Relaxed point defects in Ba3Mo2O6N2 (R-3m)

Each is one defect in a periodic cell, named by the atoms that it adds and removes. Nearby atoms may have rearranged, and its site needn't be the most stable one. Unless it was free, the lattice is the bulk crystal's, which may come from another functional.

N in place of one Mo atom (Ba12Mo7N9O24, charge -1), loosely relaxed in r2SCAN:
52
Lattice="-5.9897 -3.4581 7.1406 0 6.9163 7.1406 -5.9897 3.4581 -7.1406" pbc="T T T"
O -7.492 2.677 -5.041
O -4.474 2.648 -4.937
O -5.857 5.238 -4.86
Ba -6.117 3.378 -2.848
O -3.243 3.466 -2.119
Mo -8.988 1.733 -1.552
Mo -3.041 1.732 -1.612
Mo -5.948 6.94 -1.617
N -6.347 3.265 0.029
Ba -8.832 5.279 -0.032
N -3.055 1.653 0.104
Ba -3.001 5.171 0.141
N -6.064 6.819 0.095
N -9.103 1.664 0.162
N -6.567 3.108 1.211
O -6.201 2.014 1.934
O -7.317 3.954 1.979
O -10.318 4.316 2.1
O -4.514 -0.891 2.211
O -7.49 -0.704 2.204
O -8.917 6.931 2.238
O -4.183 4.466 2.43
Ba -3.294 2.114 2.71
Ba -5.783 6.419 2.71
Ba -8.95 1.743 2.857
Ba -8.957 5.225 4.344
Ba -5.923 0.031 4.359
Ba -2.808 5.287 4.355
O -1.43 2.642 4.841
O -4.432 7.642 4.901
O -2.979 0.008 5.01
O -7.445 2.397 5.029
O -10.373 2.729 4.994
O -6.24 5.109 5
O -7.466 7.823 5.002
O -4.535 2.505 5.065
Mo -6.035 3.395 5.599
N -5.992 -0.156 7.015
N -3.087 5.095 7.041
N -8.979 5.309 7.006
Ba -5.956 6.878 7.106
Ba -5.937 -3.316 7.173
N -6.071 3.452 7.316
Mo -5.866 0.003 8.731
Mo -8.957 5.296 8.73
Mo -2.979 5.2 8.755
O -7.271 0.985 9.335
O -8.834 3.578 9.313
Ba -5.959 3.5 9.95
O -4.468 4.34 12.051
O -7.444 4.485 12.067
O -5.944 1.786 12.153

N in place of one Mo atom (Ba12Mo7N9O24, charge -3), loosely relaxed in r2SCAN:
52
Lattice="-5.9897 -3.4581 7.1406 0 6.9163 7.1406 -5.9897 3.4581 -7.1406" pbc="T T T"
O -7.414 2.581 -5.107
O -4.466 2.707 -5.078
O -6.05 5.254 -4.932
Ba -5.984 3.438 -3.105
Mo -8.918 1.739 -1.619
Mo -3.054 1.752 -1.613
Mo -6.004 6.895 -1.635
N -6.009 3.314 -0.297
Ba -5.932 -0.049 0.112
N -8.978 1.696 0.101
N -3.071 1.66 0.106
Ba -8.903 5.228 0.121
Ba -3.095 5.272 0.125
N -5.996 6.631 0.07
N -5.986 3.417 0.826
O -7.44 -0.965 2.195
O -4.46 -0.928 2.236
O -10.561 4.455 2.161
O -1.427 4.501 2.153
O -9.035 6.955 2.243
O -5.988 1.452 2.32
O -2.973 6.987 2.257
O -7.745 4.442 2.375
O -4.234 4.462 2.391
Ba -8.446 2.033 2.7
Ba -3.527 2.062 2.711
Ba -6.001 6.274 2.722
Ba -5.985 -0.031 4.324
Ba -9.044 5.216 4.34
Ba -2.939 5.249 4.345
O -10.504 2.644 4.843
O -1.536 2.697 4.858
O -4.51 7.78 4.907
O -9.122 0.029 5.001
O -2.79 0.007 4.972
O -7.471 7.718 4.955
O -5.946 5.129 5.128
O -4.546 2.451 5.175
O -7.497 2.551 5.164
Mo -5.994 3.411 5.711
N -6.006 -0.084 7.017
N -8.918 5.069 7.012
N -3.112 5.077 7.016
Ba -5.959 -3.23 7.138
N -5.999 3.462 7.429
Mo -6.009 0.046 8.736
Mo -8.981 5.209 8.728
Mo -2.968 5.184 8.729
Ba -5.988 3.466 10.008
O -7.5 4.401 12.084
O -4.476 4.413 12.059
O -5.979 1.774 12.24

N in place of one Mo atom (Ba12Mo7N9O24, charge +2, atomic moments summing to 0.6 μB), loosely relaxed in r2SCAN:
52
Lattice="-5.9897 -3.4581 7.1406 0 6.9163 7.1406 -5.9897 3.4581 -7.1406" pbc="T T T"
O -7.47 2.55 -4.991
O -4.504 2.582 -5.021
O -6.01 5.235 -4.864
Ba -5.982 3.395 -2.767
Mo -5.994 6.763 -1.723
Mo -8.959 1.727 -1.602
Mo -3.026 1.732 -1.594
N -5.987 5.062 -0.472
N -8.992 1.745 0.115
N -2.929 1.778 0.12
N -6.016 6.223 0.152
O -5.993 2.155 2.118
O -7.5 -0.904 2.23
O -4.471 -0.853 2.197
N -5.989 3.421 2.18
O -7.082 4.049 2.239
O -4.893 4.042 2.223
O -10.473 4.368 2.159
O -1.481 4.412 2.16
O -8.92 6.875 2.216
O -3.139 6.87 2.213
Ba -3.002 1.65 2.763
Ba -8.978 1.659 2.757
Ba -5.997 6.94 2.806
Ba -5.996 -0.05 4.351
Ba -9.02 5.176 4.384
Ba -2.978 5.198 4.371
O -10.413 2.766 4.729
O -1.586 2.82 4.731
O -9.058 0 4.946
O -7.473 2.532 4.924
O -4.528 2.463 4.923
O -5.936 5.112 4.875
O -2.824 -0.002 4.959
O -7.491 7.709 4.988
O -4.579 7.832 5.036
O -11.912 5.122 5.272
Mo -5.979 3.399 5.514
N -5.988 -0.082 7.033
N -8.874 5.071 7.033
N -3.045 5.078 7.025
Ba -8.901 1.744 7.099
Ba -3.068 1.747 7.103
Ba -6.024 6.65 7.102
Ba -6.017 -3.257 7.157
N -5.974 3.456 7.239
Mo -8.992 5.135 8.748
Mo -2.992 5.142 8.743
Mo -5.99 0.022 8.754
Ba -5.979 3.419 9.972
O -7.554 4.284 12.05
O -4.508 4.398 12.064

N in place of one Mo atom (Ba12Mo7N9O24, charge -2, atomic moments summing to 0.9 μB), loosely relaxed in r2SCAN:
52
Lattice="-5.9897 -3.4581 7.1406 0 6.9163 7.1406 -5.9897 3.4581 -7.1406" pbc="T T T"
Ba -5.939 3.447 -3.018
O -8.626 3.414 -2.252
Mo -8.902 1.725 -1.628
Mo -3.001 1.784 -1.599
Mo -6.082 6.879 -1.643
N -5.937 3.394 0.004
N -3.089 1.597 0.107
N -9.015 1.846 0.081
Ba -9.003 5.09 0.088
Ba -3.148 5.393 0.063
N -6.01 6.664 0.06
N -5.942 3.384 1.136
O -10.223 -0.405 2.148
O -7.189 9.145 2.086
O -0.433 1.751 2.197
O -10.566 4.201 2.2
O -9.197 6.909 2.171
O -4.233 -0.755 2.276
O -6.026 1.452 2.27
O -4.271 4.418 2.299
O -7.719 4.462 2.322
O -3.209 7.081 2.28
Ba -8.548 2.019 2.707
Ba -3.392 1.993 2.745
Ba -6.055 6.381 2.726
Ba -5.981 -0.089 4.314
Ba -9.081 5.198 4.332
Ba -2.961 5.292 4.323
O -10.682 2.463 4.813
O -1.704 2.814 4.917
O -4.544 8 4.876
O -7.524 7.546 5.046
O -8.849 0.08 5.077
O -4.702 2.255 5.104
O -7.639 2.877 5.102
O -5.647 5.126 5.082
Mo -5.99 3.427 5.639
N -6.008 -0.141 7.01
N -9.1 5.122 7.035
N -3.03 5.193 7.027
Ba -5.935 -3.318 7.141
Ba -5.745 6.86 7.2
N -5.984 3.451 7.355
Mo -6.108 -0.018 8.725
Mo -2.878 5.15 8.742
Mo -8.979 5.291 8.744
O -7.434 1.134 9.222
O -7.296 5.811 9.231
Ba -5.965 3.433 9.966
O -7.524 4.314 12.073
O -4.493 4.456 12.054
O -5.917 1.74 12.187

N in place of one Mo atom (Ba12Mo7N9O24, charge -4, atomic moments summing to 0.6 μB), loosely relaxed in r2SCAN:
52
Lattice="-5.9897 -3.4581 7.1406 0 6.9163 7.1406 -5.9897 3.4581 -7.1406" pbc="T T T"
O -7.406 2.535 -5.185
O -6.154 5.263 -4.851
Ba -5.982 3.293 -3.128
Mo -8.864 1.718 -1.645
Mo -3.059 1.763 -1.604
Mo -6.039 6.923 -1.619
N -6.009 3.645 -0.537
Ba -5.892 0.134 0.132
N -3.168 1.58 0.107
N -8.833 1.693 0.075
Ba -8.845 5.142 0.119
Ba -3.172 5.306 0.128
N -6.017 6.774 0.097
N -5.965 3.811 0.619
O -10.317 -0.564 2.038
O -10.583 4.422 2.14
O -4.449 -0.972 2.234
O -9.041 6.904 2.238
O -3.074 7.024 2.277
O -5.984 1.42 2.4
O -7.83 4.351 2.462
O -4.153 4.409 2.508
Ba -8.439 1.967 2.727
Ba -3.517 2.049 2.741
Ba -6.019 6.047 2.693
Ba -5.946 -0.072 4.353
Ba -9.102 5.18 4.36
Ba -2.904 5.302 4.378
O -4.495 7.831 4.829
O -2.798 -0.018 4.919
O -10.5 2.734 4.867
O -1.622 2.812 4.896
O -7.445 7.695 4.871
O -9.063 0.054 5.056
O -4.596 2.334 5.226
O -7.526 2.574 5.186
O -5.885 5.111 5.21
Mo -5.997 3.375 5.75
N -6.014 -0.216 7.036
N -8.931 5.026 7.014
N -3.17 4.991 7.004
Ba -5.944 -3.216 7.153
N -6.044 3.356 7.462
Mo -6.045 0.025 8.747
Mo -2.973 5.127 8.705
Mo -8.957 5.227 8.721
O -7.422 1.09 9.246
O -7.36 5.872 9.296
Ba -5.964 3.472 10.006
O -7.494 4.411 12.109
O -4.449 4.386 12.093
O -6 1.804 12.22

Mo in place of one O atom (Ba12Mo9N8O23, charge -2, atomic moments summing to 1.3 μB), loosely relaxed in r2SCAN:
52
Lattice="-5.9897 -3.4581 7.1406 0 6.9163 7.1406 -5.9897 3.4581 -7.1406" pbc="T T T"
Ba -5.965 3.453 -2.929
O -7.184 5.758 -2.428
Mo -8.982 1.734 -1.562
Mo -3.095 1.742 -1.511
Mo -5.78 6.796 -1.51
N -6.095 3.542 -0.202
Ba -6.135 0.061 0.009
Ba -8.816 5.28 -0.019
Ba -5.997 10.193 -0.008
N -8.715 1.609 0.126
N -6.438 7.188 0.085
N -3.255 1.837 0.194
Mo -5.946 3.521 1.514
O -10.008 4.051 2.039
O -1.663 -0.727 2.15
O -11.41 1.429 2.059
O -4.432 4.364 2.075
O -2.825 6.861 2.065
O -5.992 1.804 2.17
O -7.31 4.505 2.201
O -9.082 6.99 2.151
O -4.622 9.152 2.169
O -7.584 -0.829 2.251
O -4.615 -0.837 2.268
Ba -6.156 6.963 2.69
Ba -8.846 1.717 2.83
Ba -3.183 1.687 2.881
Mo -0.957 3.966 3.492
Ba -9.018 5.154 4.256
Ba -3.411 5.449 4.338
Ba -6.028 -0.007 4.53
O -11.66 5.077 4.703
O -7.538 7.859 4.792
O -8.963 -0.039 4.943
O -7.329 2.487 4.959
O -6.135 5.229 4.965
O -4.6 7.856 4.959
O -3.154 0.025 5.077
O -4.397 2.799 5.075
O -1.627 7.684 5.103
O -10.143 2.578 5.308
Mo -5.992 3.522 5.62
N -8.989 5.305 6.976
N -3.28 5.355 7.002
N -6.262 0.057 7.082
Ba -8.573 1.495 7.274
N -6.104 3.577 7.331
Mo -8.996 5.14 8.688
Mo -3.141 5.271 8.709
Mo -5.681 -0.205 8.769
Ba -6.054 3.609 10.024
O -4.541 4.354 12.222

Mo in place of one O atom (Ba12Mo9N8O23, charge -4), loosely relaxed in r2SCAN:
52
Lattice="-5.9897 -3.4581 7.1406 0 6.9163 7.1406 -5.9897 3.4581 -7.1406" pbc="T T T"
O -7.623 2.687 -4.979
Ba -6.033 3.483 -2.924
O -7.211 5.778 -2.407
Mo -8.982 1.723 -1.558
Mo -3.109 1.711 -1.522
Mo -5.799 6.813 -1.498
N -6.089 3.48 -0.206
Ba -6.109 0.063 0.013
Ba -8.795 5.297 -0.012
Ba -6.013 10.149 -0.013
N -8.7 1.586 0.129
N -6.46 7.191 0.122
N -3.279 1.772 0.186
Mo -5.954 3.502 1.516
O -11.477 1.426 2.02
O -9.926 3.958 2.012
O -2.914 6.862 2.048
O -4.425 4.355 2.071
O -7.535 -0.853 2.249
O -6.013 1.784 2.22
O -7.272 4.57 2.203
O -9.16 6.964 2.167
O -4.584 9.234 2.21
O -4.589 -0.818 2.261
Ba -6.057 6.943 2.704
Ba -8.891 1.633 2.833
Ba -3.206 1.757 2.875
Mo -0.902 4.005 3.507
Ba -9.036 5.113 4.213
Ba -3.287 5.367 4.313
Ba -6.017 0.019 4.512
O -11.619 5.125 4.777
O -7.568 7.819 4.77
O -7.363 2.547 4.929
O -4.64 7.885 4.935
O -8.893 -0.057 4.971
O -6.134 5.258 4.95
O -3.064 0.024 5.075
O -4.416 2.771 5.094
O -1.639 7.642 5.111
O -10.187 2.52 5.308
Mo -6.005 3.553 5.61
N -9.015 5.326 6.941
N -3.27 5.323 7.006
N -6.207 0.154 7.057
Ba -8.551 1.501 7.305
N -6.16 3.638 7.318
Mo -8.998 5.159 8.659
Mo -3.131 5.249 8.717
Mo -5.665 -0.186 8.752
Ba -6.131 3.662 10.027
O -4.591 4.438 12.233

Mo in place of one O atom (Ba12Mo9N8O23, charge -1, atomic moments summing to 0.7 μB), loosely relaxed in r2SCAN:
52
Lattice="-5.9897 -3.4581 7.1406 0 6.9163 7.1406 -5.9897 3.4581 -7.1406" pbc="T T T"
O -7.622 2.701 -4.984
Ba -5.953 3.42 -2.933
Mo -8.973 1.74 -1.558
Mo -5.821 6.828 -1.606
Mo -3.093 1.757 -1.503
N -6.109 3.603 -0.223
Ba -6.149 0.049 0.019
Ba -8.867 5.259 -0.009
N -6.445 7.15 0.008
Ba -5.984 10.15 -0.004
N -8.715 1.606 0.13
N -3.239 1.901 0.199
Mo -5.964 3.541 1.493
O -11.465 1.441 2.055
O -5.997 1.818 2.138
O -10.04 4.058 2.073
O -4.474 4.42 2.072
O -9.068 6.996 2.14
O -7.347 4.489 2.193
O -4.573 9.015 2.172
O -7.578 -0.851 2.258
O -4.611 -0.85 2.298
Ba -6.229 6.944 2.665
Ba -8.841 1.705 2.817
Ba -3.221 1.687 2.868
Mo -1.029 4.061 3.445
Ba -8.986 5.129 4.294
Ba -3.51 5.477 4.394
Ba -6.047 -0.008 4.547
O -1.21 2.372 4.546
O -7.538 7.846 4.803
O -8.986 -0.031 4.928
O -7.339 2.47 4.981
O -6.16 5.212 4.987
O -4.601 7.853 4.987
O -3.138 0.032 5.077
O -4.396 2.817 5.064
O -10.175 2.622 5.219
Mo -5.994 3.504 5.64
N -8.914 5.124 7.031
N -3.263 5.399 7.015
N -6.247 0.184 7.123
Ba -8.675 1.527 7.211
N -6.046 3.561 7.352
Mo -8.922 5.014 8.743
Mo -3.131 5.285 8.718
Mo -5.7 -0.196 8.782
O -8.568 3.29 9.314
Ba -5.928 3.639 10.039
O -5.694 1.673 11.832
O -7.584 4.281 12.273
O -4.535 4.357 12.25

Mo in place of one O atom (Ba12Mo9N8O23, charge -3, atomic moments summing to 0.6 μB), loosely relaxed in r2SCAN:
52
Lattice="-5.9897 -3.4581 7.1406 0 6.9163 7.1406 -5.9897 3.4581 -7.1406" pbc="T T T"
Ba -5.982 3.468 -2.939
O -7.197 5.751 -2.404
Mo -8.971 1.733 -1.558
Mo -3.108 1.738 -1.529
Mo -5.802 6.813 -1.484
N -6.085 3.546 -0.218
Ba -6.112 0.055 0.01
Ba -8.805 5.293 -0.014
Ba -6.025 10.184 -0.013
N -8.689 1.611 0.128
N -6.471 7.201 0.118
N -3.267 1.826 0.178
Mo -5.951 3.512 1.502
O -11.393 1.414 2.039
O -9.988 4.035 2.019
O -2.843 6.87 2.045
O -4.45 4.388 2.083
O -1.666 -0.712 2.158
O -5.991 1.789 2.179
O -7.315 4.499 2.214
O -9.098 6.979 2.163
O -4.626 9.156 2.164
O -4.614 -0.852 2.271
O -7.58 -0.828 2.258
Ba -6.117 6.927 2.704
Ba -8.84 1.719 2.832
Ba -3.214 1.712 2.869
Mo -0.913 3.946 3.509
Ba -9.039 5.149 4.244
Ba -3.351 5.41 4.328
Ba -6.022 -0.005 4.52
O -11.648 5.106 4.75
O -7.532 7.858 4.788
O -8.979 -0.036 4.934
O -4.609 7.852 4.938
O -7.333 2.487 4.96
O -6.141 5.23 4.97
O -3.139 0.024 5.079
O -4.4 2.792 5.08
O -1.629 7.687 5.085
O -10.149 2.611 5.327
Mo -5.995 3.525 5.623
N -8.98 5.332 6.964
N -3.282 5.347 7
N -6.261 0.053 7.064
Ba -8.579 1.484 7.287
N -6.112 3.583 7.334
Mo -8.997 5.153 8.676
Mo -3.134 5.263 8.709
Mo -5.673 -0.215 8.755
Ba -6.073 3.623 10.023
O -4.536 4.361 12.232

Mo in place of one N atom (Ba12Mo9N7O24, charge -1, atomic moments summing to 1.5 μB), loosely relaxed in r2SCAN:
52
Lattice="-5.9897 -3.4581 7.1406 0 6.9163 7.1406 -5.9897 3.4581 -7.1406" pbc="T T T"
Ba -5.865 3.335 -3.052
Mo -2.99 1.723 -1.621
Mo -8.939 1.93 -1.609
Mo -5.878 6.762 -1.647
Mo -6.45 4.203 -0.169
Ba -6.107 0.194 -0.012
Ba -3.008 5.1 0.016
N -5.818 6.15 0.044
N -2.887 1.74 0.095
N -8.815 1.806 0.107
Mo -6.015 3.541 1.919
O -4.657 9.151 1.998
O -4.599 -0.978 2.079
O -1.631 -0.584 2.107
O -7.628 -0.73 2.15
O -11.611 1.745 2.165
O -5.838 1.682 2.184
O -1.609 4.061 2.178
O -8.816 7.003 2.174
O -4.505 4.544 2.377
O -7.6 4.141 2.713
Ba -8.843 1.794 2.807
Ba -3.11 1.768 2.798
Ba -6.042 6.81 2.77
Ba -6.035 0.028 4.314
Ba -2.891 5.205 4.324
Ba -9.084 5.377 4.383
O -1.274 2.398 4.727
O -10.266 2.869 4.781
O -7.473 8.012 4.789
O -9.047 -0.032 4.87
O -4.45 2.934 4.915
O -4.421 7.663 4.926
O -3.421 0.172 4.986
O -7.333 2.352 5.087
O -6.296 5.291 5.079
O -0.093 5.113 5.242
Mo -6.045 3.55 5.563
N -8.879 5.022 6.979
N -2.926 5.125 6.976
Ba -5.999 -3.262 7.098
N -5.926 -0.006 7.054
Ba -3.395 1.918 7.147
N -5.87 3.46 7.278
Mo -8.969 5.103 8.683
Mo -2.995 5.249 8.684
Mo -5.972 -0.002 8.773
O -8.675 3.425 9.324
O -4.698 1.162 9.372
Ba -5.958 3.561 9.943
O -7.44 4.403 12.038
O -4.403 4.385 12.07

Mo in place of one N atom (Ba12Mo9N7O24, charge -3, atomic moments summing to 1.6 μB), loosely relaxed in r2SCAN:
52
Lattice="-5.9897 -3.4581 7.1406 0 6.9163 7.1406 -5.9897 3.4581 -7.1406" pbc="T T T"
O -4.465 2.586 -5.153
O -7.447 2.672 -5.093
O -5.953 5.249 -4.873
Ba -5.878 3.25 -3.026
Mo -2.99 1.776 -1.586
Mo -6.001 6.785 -1.643
Mo -8.84 1.91 -1.506
Mo -6.347 4.005 -0.272
Ba -6.053 0.174 -0.002
Ba -3.085 5.148 -0.005
N -6.075 6.018 0.032
N -2.919 1.754 0.132
N -9.042 1.57 0.178
Mo -6.025 3.464 1.849
O -4.45 -0.767 2.107
O -10.499 4.418 2.121
O -1.467 4.423 2.129
O -7.399 -0.995 2.198
O -6.023 1.629 2.243
O -3.036 6.908 2.183
O -8.945 6.987 2.151
O -4.409 4.326 2.325
O -7.482 4.35 2.662
Ba -3.058 1.763 2.845
Ba -8.912 1.897 2.846
Ba -6.046 6.741 2.773
Ba -5.958 0.007 4.331
Ba -2.947 5.231 4.331
Ba -9.137 5.377 4.405
O -1.695 2.907 4.809
O -7.546 7.702 4.847
O -8.861 0.016 4.873
O -4.571 2.696 4.9
O -10.289 2.909 4.876
O -4.456 7.798 4.898
O -3.382 0.154 5.052
O -7.453 2.52 5.084
O -5.955 5.267 5.09
Mo -6.027 3.517 5.599
Ba -5.844 -3.186 7.033
N -6.013 -0.133 7.029
N -8.77 5.042 6.989
N -3.016 5.136 6.972
Ba -3.205 1.968 7.084
N -5.843 3.388 7.315
Mo -5.991 0.032 8.741
Mo -8.919 5.15 8.691
Mo -2.977 5.246 8.681
Ba -5.964 3.493 9.977
O -4.361 4.473 11.913
O -7.502 4.343 12.054
O -5.959 1.733 12.222

Mo in place of one N atom (Ba12Mo9N7O24, charge -2, atomic moments summing to 2.3 μB), loosely relaxed in r2SCAN:
52
Lattice="-5.9897 -3.4581 7.1406 0 6.9163 7.1406 -5.9897 3.4581 -7.1406" pbc="T T T"
O -4.457 2.654 -5.176
O -7.448 2.637 -5.024
O -6.028 5.252 -4.904
Ba -5.825 3.329 -3.031
Mo -8.911 1.846 -1.588
Mo -2.985 1.773 -1.606
Mo -6.021 6.788 -1.629
Mo -6.4 4.04 -0.186
Ba -6.063 0.143 0.005
Ba -3.09 5.149 0.003
N -8.911 1.631 0.123
N -2.847 1.749 0.11
N -6.058 6.039 0.052
Mo -5.976 3.463 1.906
O -4.453 -0.776 2.118
O -10.445 4.356 2.117
O -7.41 -1.004 2.199
O -6.071 1.62 2.227
O -3.102 6.929 2.181
O -8.993 6.973 2.188
O -4.328 4.267 2.336
Ba -3.018 1.775 2.824
Ba -8.893 1.897 2.818
O -7.413 4.331 2.763
Ba -6.033 6.758 2.776
Ba -5.972 0.038 4.318
Ba -2.94 5.237 4.337
Ba -9.159 5.301 4.402
O -10.351 2.849 4.836
O -1.716 2.907 4.833
O -7.505 7.815 4.822
O -8.907 0.012 4.855
O -4.618 2.655 4.873
O -4.475 7.811 4.927
O -3.251 0.127 5.003
O -7.487 2.52 5.102
O -5.955 5.278 5.09
Mo -6.048 3.522 5.58
N -5.957 -0.109 7.006
N -8.759 5.048 6.984
N -2.947 5.139 6.999
Ba -6.001 -3.232 7.064
Ba -3.255 1.99 7.065
N -5.824 3.403 7.293
Mo -5.97 0.039 8.72
Mo -8.936 5.166 8.684
Mo -2.974 5.232 8.711
O -7.397 1.033 9.25
Ba -5.98 3.482 9.955
O -7.514 4.335 12.016
O -4.431 4.433 12.009
O -5.968 1.719 12.216

Mo in place of one Ba atom (Ba11Mo9N8O24, charge +4), loosely relaxed in r2SCAN:
52
Lattice="-5.9897 -3.4581 7.1406 0 6.9163 7.1406 -5.9897 3.4581 -7.1406" pbc="T T T"
Ba -5.991 3.462 -2.661
Mo -8.987 1.728 -1.396
Mo -2.99 1.722 -1.392
Mo -5.989 6.918 -1.394
O -1.318 0.746 -1.221
O -10.667 0.763 -1.244
O -5.969 8.851 -1.242
N -5.993 3.444 -0.182
Ba -5.989 0.005 0.001
Ba -2.996 5.174 0.001
N -8.529 1.985 0.209
N -3.457 1.994 0.209
N -5.994 6.379 0.208
Mo -5.994 3.455 1.543
O -7.632 -0.827 2.193
O -4.336 -0.819 2.199
O -5.992 1.747 2.194
O -10.53 4.188 2.198
O -1.465 4.155 2.183
O -7.478 4.309 2.191
O -4.516 4.315 2.191
O -8.876 7.023 2.182
O -3.095 7.013 2.188
Ba -8.865 1.794 2.847
Ba -3.115 1.798 2.846
Ba -5.99 6.775 2.846
Ba -5.989 0.13 4.298
Ba -8.87 5.119 4.307
Ba -3.113 5.115 4.302
O -10.527 2.708 4.945
O -1.466 2.74 4.95
O -7.626 7.743 4.945
O -4.355 7.748 4.945
O -8.866 -0.108 4.954
O -3.084 -0.097 4.954
O -7.468 2.598 4.96
O -4.511 2.604 4.956
O -5.99 5.164 4.959
Mo -5.99 3.456 5.615
N -5.983 0.549 6.93
N -8.48 4.893 6.93
N -3.494 4.918 6.929
Ba -2.996 1.728 7.141
N -5.983 3.453 7.343
O -5.965 -1.947 8.299
O -10.65 6.137 8.281
O -1.316 6.146 8.281
Mo -5.986 -0.012 8.523
Mo -8.973 5.176 8.52
Mo -2.995 5.189 8.519
Ba -5.979 3.433 9.838
Mo -5.981 3.451 14.259

Mo in place of one Ba atom (Ba11Mo9N8O24, charge +3, atomic moments summing to 0.9 μB), loosely relaxed in r2SCAN:
52
Lattice="-5.9897 -3.4581 7.1406 0 6.9163 7.1406 -5.9897 3.4581 -7.1406" pbc="T T T"
Ba -5.974 3.456 -2.702
Mo -8.996 1.718 -1.398
Mo -2.993 1.726 -1.398
Mo -5.99 6.929 -1.398
O -10.663 0.759 -1.302
O -1.352 0.771 -1.3
O -5.976 8.852 -1.305
N -5.996 3.46 -0.196
Ba -5.986 0.003 -0.001
Ba -2.996 5.176 -0.002
N -8.537 1.986 0.207
N -3.451 1.993 0.211
N -6.001 6.403 0.208
Mo -5.994 3.458 1.531
O -7.615 -0.831 2.197
O -4.334 -0.812 2.195
O -5.993 1.748 2.183
O -10.525 4.171 2.198
O -1.463 4.162 2.187
O -7.476 4.312 2.183
O -4.516 4.319 2.185
O -8.872 7.022 2.189
O -3.08 7.003 2.197
Ba -8.877 1.773 2.836
Ba -3.107 1.791 2.842
Ba -5.979 6.799 2.84
Ba -5.999 0.104 4.299
Ba -8.878 5.124 4.303
Ba -3.1 5.137 4.305
O -8.888 -0.094 4.94
O -3.099 -0.102 4.948
O -10.528 2.709 4.944
O -1.47 2.744 4.945
O -7.626 7.738 4.942
O -4.37 7.753 4.934
O -7.467 2.596 4.958
O -4.511 2.6 4.956
O -5.985 5.164 4.964
Mo -5.989 3.453 5.618
N -5.981 0.524 6.928
N -8.49 4.896 6.924
N -3.464 4.919 6.931
Ba -2.998 1.727 7.139
N -5.976 3.441 7.345
O -5.977 -1.951 8.393
O -10.619 6.122 8.382
O -1.305 6.146 8.392
Mo -5.99 -0.028 8.525
Mo -8.974 5.177 8.523
Mo -2.979 5.196 8.527
Ba -5.998 3.437 9.861
Mo -5.986 3.45 14.266
